Relaxed structures from a DFT study of CH3CH2CH2CH adsorbed on Si/Ti-terminated C54-TiSi2(131) (axes a < b < c)

They can include metastable forms and reference structures, such as a clean host or a free molecule. Learned potentials proposed many of the starting structures, and made any amorphous part.

A slab (C4H8Si48Ti24), relaxed in rev-vdW-DF2 with the first 36 atoms held:
84
Lattice="11.2998 0 0 -0.3276 9.7828 0 0 0 25" pbc="T T F"
Ti 2.534 0.134 6.02
Si -0.004 1.211 6
Si 8.731 2.317 6.04
Ti 6.192 3.394 6.02
Si 3.653 4.472 6
Si 1.088 5.578 6.04
Ti 9.849 6.655 6.02
Si 7.311 7.733 6
Si 4.746 8.839 6.04
Si 6.667 0.95 6.575
Si 4.103 2.057 6.615
Ti 1.564 3.134 6.596
Si 10.325 4.211 6.575
Si 7.76 5.317 6.615
Ti 5.221 6.395 6.596
Si 2.682 7.472 6.575
Si 0.117 8.578 6.615
Ti 8.879 9.656 6.596
Si 4.083 0.167 8.302
Si 1.518 1.274 8.342
Ti 10.279 2.351 8.322
Si 7.74 3.428 8.302
Si 5.175 4.535 8.342
Ti 2.636 5.612 8.322
Si 0.098 6.689 8.302
Si 8.832 7.796 8.342
Ti 6.294 8.873 8.322
Si 8.189 1.013 8.918
Ti 5.651 2.09 8.898
Si 3.112 3.168 8.878
Si 0.547 4.274 8.918
Ti 9.308 5.351 8.898
Si 6.769 6.428 8.878
Si 4.204 7.535 8.918
Ti 1.666 8.612 8.898
Si 10.427 9.69 8.878
Si 0.509 2.392 10.625
Si 4.174 5.641 10.612
Si 7.824 8.914 10.627
Si 5.601 0.258 10.679
Ti 3.039 1.332 10.686
Si 9.26 3.506 10.663
Ti 6.694 4.582 10.657
Si 1.625 6.783 10.674
Ti 10.358 7.856 10.683
Ti 9.721 1.034 11.231
Si 7.221 2.144 11.183
Ti 2.076 4.304 11.248
Si 10.875 5.41 11.175
Ti 5.738 7.564 11.214
Si 3.244 8.678 11.176
Si 0.943 0.006 11.283
Si 4.606 3.263 11.292
Si 8.246 6.53 11.262
Si 8.276 4.532 12.81
Ti 7.148 0.275 12.882
Si 4.685 1.273 12.915
Ti 3.201 6.822 12.869
Si 0.688 7.798 12.912
Si 2.011 2.438 12.967
Ti 10.776 3.593 12.953
Si 5.671 5.729 12.981
Si 9.31 8.97 13.01
Si -0.033 1.055 13.499
Si 8.73 2.118 13.531
Ti 6.212 3.246 13.451
Si 3.696 4.314 13.508
Si 1.27 5.415 13.5
Ti 9.873 6.431 13.457
Si 7.29 7.58 13.502
Si 4.779 8.643 13.537
Ti 2.228 9.774 13.451
C -0.157 4.992 14.649
H 11.013 3.945 15.034
H 10.483 7.026 15.278
C 10.717 5.983 15.714
H 8.684 5.254 15.841
H 0.254 6.275 16.376
C 9.502 5.533 16.532
H 8.704 7.513 16.96
H 9.772 4.608 17.07
C 9.018 6.607 17.502
H 8.156 6.253 18.086
H 9.811 6.891 18.21

A slab (C4H8Si48Ti24), relaxed in rev-vdW-DF2 with the first 36 atoms held:
84
Lattice="11.2998 0 0 -0.3276 9.7828 0 0 0 25" pbc="T T F"
Ti 2.534 0.134 6.02
Si -0.004 1.211 6
Si 8.731 2.317 6.04
Ti 6.192 3.394 6.02
Si 3.653 4.472 6
Si 1.088 5.578 6.04
Ti 9.849 6.655 6.02
Si 7.311 7.733 6
Si 4.746 8.839 6.04
Si 6.667 0.95 6.575
Si 4.103 2.057 6.615
Ti 1.564 3.134 6.596
Si 10.325 4.211 6.575
Si 7.76 5.317 6.615
Ti 5.221 6.395 6.596
Si 2.682 7.472 6.575
Si 0.117 8.578 6.615
Ti 8.879 9.656 6.596
Si 4.083 0.167 8.302
Si 1.518 1.274 8.342
Ti 10.279 2.351 8.322
Si 7.74 3.428 8.302
Si 5.175 4.535 8.342
Ti 2.636 5.612 8.322
Si 0.098 6.689 8.302
Si 8.832 7.796 8.342
Ti 6.294 8.873 8.322
Si 8.189 1.013 8.918
Ti 5.651 2.09 8.898
Si 3.112 3.168 8.878
Si 0.547 4.274 8.918
Ti 9.308 5.351 8.898
Si 6.769 6.428 8.878
Si 4.204 7.535 8.918
Ti 1.666 8.612 8.898
Si 10.427 9.69 8.878
Si 0.516 2.38 10.611
Si 4.168 5.652 10.628
Si 7.825 8.912 10.623
Si 5.6 0.245 10.664
Ti 3.038 1.321 10.658
Si 9.268 3.523 10.674
Ti 6.7 4.596 10.684
Si 1.616 6.78 10.679
Ti 10.355 7.853 10.685
Ti 9.719 1.042 11.246
Si 7.218 2.15 11.173
Ti 2.08 4.303 11.213
Si 10.886 5.417 11.177
Ti 5.736 7.556 11.231
Si 3.236 8.667 11.184
Si 0.947 0.003 11.297
Si 4.59 3.268 11.263
Si 8.26 6.526 11.281
Si 4.619 1.274 12.823
Ti 7.12 0.327 12.945
Ti 10.842 3.561 12.868
Si 8.325 4.542 12.925
Ti 3.162 6.797 12.882
Si 0.7 7.795 12.915
Si 2.005 2.466 12.973
Si 5.651 5.71 13.01
Si 9.328 8.959 12.966
Si 0.034 1.056 13.516
Si 8.898 2.159 13.481
Ti 6.213 3.171 13.457
Si 3.63 4.316 13.497
Si 1.122 5.381 13.539
Ti 9.872 6.513 13.451
Si 7.285 7.577 13.496
Si 4.743 8.642 13.528
Ti 2.225 9.769 13.454
C 7.481 1.721 14.64
H 7.348 0.663 14.994
H 6.649 3.675 15.356
C 7.091 2.683 15.743
H 8.983 3.671 16.042
H 6.275 2.241 16.344
H 9.332 1.282 16.72
C 8.229 3.156 16.664
C 8.877 2.001 17.419
H 7.829 3.904 17.369
H 8.139 1.46 18.032
H 9.67 2.365 18.087

A slab (C4H8Si48Ti24), relaxed in rev-vdW-DF2 with the first 36 atoms held:
84
Lattice="11.2998 0 0 -0.3276 9.7828 0 0 0 25" pbc="T T F"
Ti 2.534 0.134 6.02
Si -0.004 1.211 6
Si 8.731 2.317 6.04
Ti 6.192 3.394 6.02
Si 3.653 4.472 6
Si 1.088 5.578 6.04
Ti 9.849 6.655 6.02
Si 7.311 7.733 6
Si 4.746 8.839 6.04
Si 6.667 0.95 6.575
Si 4.103 2.057 6.615
Ti 1.564 3.134 6.596
Si 10.325 4.211 6.575
Si 7.76 5.317 6.615
Ti 5.221 6.395 6.596
Si 2.682 7.472 6.575
Si 0.117 8.578 6.615
Ti 8.879 9.656 6.596
Si 4.083 0.167 8.302
Si 1.518 1.274 8.342
Ti 10.279 2.351 8.322
Si 7.74 3.428 8.302
Si 5.175 4.535 8.342
Ti 2.636 5.612 8.322
Si 0.098 6.689 8.302
Si 8.832 7.796 8.342
Ti 6.294 8.873 8.322
Si 8.189 1.013 8.918
Ti 5.651 2.09 8.898
Si 3.112 3.168 8.878
Si 0.547 4.274 8.918
Ti 9.308 5.351 8.898
Si 6.769 6.428 8.878
Si 4.204 7.535 8.918
Ti 1.666 8.612 8.898
Si 10.427 9.69 8.878
Si 0.516 2.381 10.611
Si 4.168 5.653 10.627
Si 7.825 8.912 10.623
Si 5.602 0.245 10.662
Ti 3.037 1.321 10.657
Si 9.268 3.523 10.675
Ti 6.701 4.596 10.684
Si 1.616 6.78 10.679
Ti 10.355 7.853 10.685
Ti 9.719 1.043 11.247
Si 7.218 2.151 11.174
Ti 2.081 4.303 11.213
Si 10.887 5.417 11.177
Ti 5.736 7.556 11.232
Si 3.236 8.666 11.184
Si 0.948 0.002 11.293
Si 4.589 3.268 11.263
Si 8.259 6.527 11.284
Si 4.618 1.272 12.813
Ti 7.119 0.33 12.946
Ti 10.844 3.562 12.869
Si 8.328 4.539 12.919
Ti 3.163 6.797 12.882
Si 0.7 7.794 12.914
Si 2.011 2.467 12.979
Si 5.654 5.709 13.012
Si 9.327 8.959 12.966
Si 0.036 1.053 13.508
Si 8.908 2.158 13.495
Ti 6.217 3.168 13.459
Si 3.634 4.318 13.499
Si 1.123 5.381 13.538
Ti 9.873 6.513 13.451
Si 7.283 7.579 13.501
Si 4.745 8.641 13.531
Ti 2.226 9.768 13.452
C 7.483 1.721 14.643
H 7.372 0.665 15.005
H 6.778 3.723 15.316
C 7.062 2.687 15.733
H 5.038 1.94 15.942
H 7.915 2.992 16.368
C 5.894 2.189 16.597
H 6.493 0.096 16.843
H 5.56 3.022 17.237
C 6.26 0.98 17.455
H 5.426 0.707 18.116
H 7.136 1.197 18.087

A slab (C4H8Si48Ti24), relaxed in rev-vdW-DF2 with the first 36 atoms held:
84
Lattice="11.2998 0 0 -0.3276 9.7828 0 0 0 25" pbc="T T F"
Ti 2.534 0.134 6.02
Si -0.004 1.211 6
Si 8.731 2.317 6.04
Ti 6.192 3.394 6.02
Si 3.653 4.472 6
Si 1.088 5.578 6.04
Ti 9.849 6.655 6.02
Si 7.311 7.733 6
Si 4.746 8.839 6.04
Si 6.667 0.95 6.575
Si 4.103 2.057 6.615
Ti 1.564 3.134 6.596
Si 10.325 4.211 6.575
Si 7.76 5.317 6.615
Ti 5.221 6.395 6.596
Si 2.682 7.472 6.575
Si 0.117 8.578 6.615
Ti 8.879 9.656 6.596
Si 4.083 0.167 8.302
Si 1.518 1.274 8.342
Ti 10.279 2.351 8.322
Si 7.74 3.428 8.302
Si 5.175 4.535 8.342
Ti 2.636 5.612 8.322
Si 0.098 6.689 8.302
Si 8.832 7.796 8.342
Ti 6.294 8.873 8.322
Si 8.189 1.013 8.918
Ti 5.651 2.09 8.898
Si 3.112 3.168 8.878
Si 0.547 4.274 8.918
Ti 9.308 5.351 8.898
Si 6.769 6.428 8.878
Si 4.204 7.535 8.918
Ti 1.666 8.612 8.898
Si 10.427 9.69 8.878
Si 0.517 2.38 10.61
Si 4.167 5.653 10.628
Si 7.824 8.913 10.625
Si 5.602 0.246 10.665
Ti 3.038 1.321 10.658
Si 9.268 3.523 10.674
Ti 6.7 4.596 10.684
Si 1.616 6.781 10.679
Ti 10.354 7.854 10.686
Ti 9.72 1.042 11.246
Si 7.22 2.149 11.172
Ti 2.08 4.303 11.212
Si 10.886 5.418 11.177
Ti 5.736 7.556 11.231
Si 3.236 8.667 11.184
Si 0.948 0.004 11.297
Si 4.589 3.268 11.262
Si 8.26 6.527 11.283
Si 4.619 1.273 12.821
Ti 10.844 3.561 12.867
Si 8.328 4.543 12.923
Ti 3.162 6.797 12.882
Si 0.7 7.795 12.914
Ti 7.118 0.331 12.95
Si 2.006 2.466 12.972
Si 5.651 5.71 13.011
Si 9.326 8.961 12.967
Ti 6.214 3.172 13.448
Si 0.036 1.055 13.515
Si 8.902 2.158 13.485
Si 3.63 4.318 13.495
Si 1.122 5.382 13.538
Ti 9.872 6.514 13.451
Si 7.283 7.578 13.499
Si 4.745 8.639 13.529
Ti 2.226 9.769 13.454
C 7.486 1.737 14.651
H 7.348 0.686 15.02
H 6.633 3.704 15.314
C 7.089 2.725 15.727
H 9.029 3.622 15.986
H 6.274 2.3 16.34
C 8.209 3.261 16.631
H 7.355 5.234 16.971
H 8.617 2.416 17.209
C 7.73 4.377 17.554
H 6.914 4.036 18.21
H 8.546 4.739 18.195

A slab (C4H8Si48Ti24), relaxed in rev-vdW-DF2 with the first 36 atoms held:
84
Lattice="11.2998 0 0 -0.3276 9.7828 0 0 0 25" pbc="T T F"
Ti 2.534 0.134 6.02
Si -0.004 1.211 6
Si 8.731 2.317 6.04
Ti 6.192 3.394 6.02
Si 3.653 4.472 6
Si 1.088 5.578 6.04
Ti 9.849 6.655 6.02
Si 7.311 7.733 6
Si 4.746 8.839 6.04
Si 6.667 0.95 6.575
Si 4.103 2.057 6.615
Ti 1.564 3.134 6.596
Si 10.325 4.211 6.575
Si 7.76 5.317 6.615
Ti 5.221 6.395 6.596
Si 2.682 7.472 6.575
Si 0.117 8.578 6.615
Ti 8.879 9.656 6.596
Si 4.083 0.167 8.302
Si 1.518 1.274 8.342
Ti 10.279 2.351 8.322
Si 7.74 3.428 8.302
Si 5.175 4.535 8.342
Ti 2.636 5.612 8.322
Si 0.098 6.689 8.302
Si 8.832 7.796 8.342
Ti 6.294 8.873 8.322
Si 8.189 1.013 8.918
Ti 5.651 2.09 8.898
Si 3.112 3.168 8.878
Si 0.547 4.274 8.918
Ti 9.308 5.351 8.898
Si 6.769 6.428 8.878
Si 4.204 7.535 8.918
Ti 1.666 8.612 8.898
Si 10.427 9.69 8.878
Si 0.509 2.377 10.618
Si 4.168 5.65 10.622
Si 7.833 8.913 10.611
Si 5.59 0.246 10.659
Ti 3.037 1.326 10.667
Si 9.261 3.518 10.672
Ti 6.701 4.595 10.669
Si 1.618 6.776 10.678
Ti 10.36 7.847 10.678
Si 7.202 2.152 11.186
Ti 2.082 4.298 11.213
Si 10.89 5.408 11.173
Ti 5.739 7.562 11.218
Si 3.234 8.668 11.184
Ti 9.704 1.046 11.286
Si 4.601 3.266 11.294
Si 8.258 6.532 11.271
Si 0.618 9.781 11.297
Si 4.63 1.272 12.845
Ti 7.137 0.285 12.902
Ti 10.829 3.551 12.874
Si 8.337 4.524 12.857
Ti 3.155 6.794 12.882
Si 0.697 7.789 12.912
Si 2.007 2.473 13.001
Si 5.617 5.721 12.975
Si 9.333 8.935 12.96
Ti 9.872 6.497 13.443
Si 0.041 1.047 13.511
Ti 6.199 3.177 13.514
Si 3.632 4.314 13.531
Si 1.124 5.364 13.536
Si 7.289 7.535 13.49
Si 4.741 8.64 13.522
Ti 2.223 9.766 13.453
Si 8.865 2.18 13.568
C 7.462 1.622 14.654
H 7.406 0.519 14.894
H 7.071 4.449 15.17
H 5.544 2.44 15.344
C 6.644 2.361 15.698
C 7.095 3.773 16.066
H 8.165 3.746 16.336
H 6.502 1.746 16.603
H 5.177 4.434 16.847
C 6.234 4.407 17.151
H 6.55 5.44 17.351
H 6.306 3.837 18.091
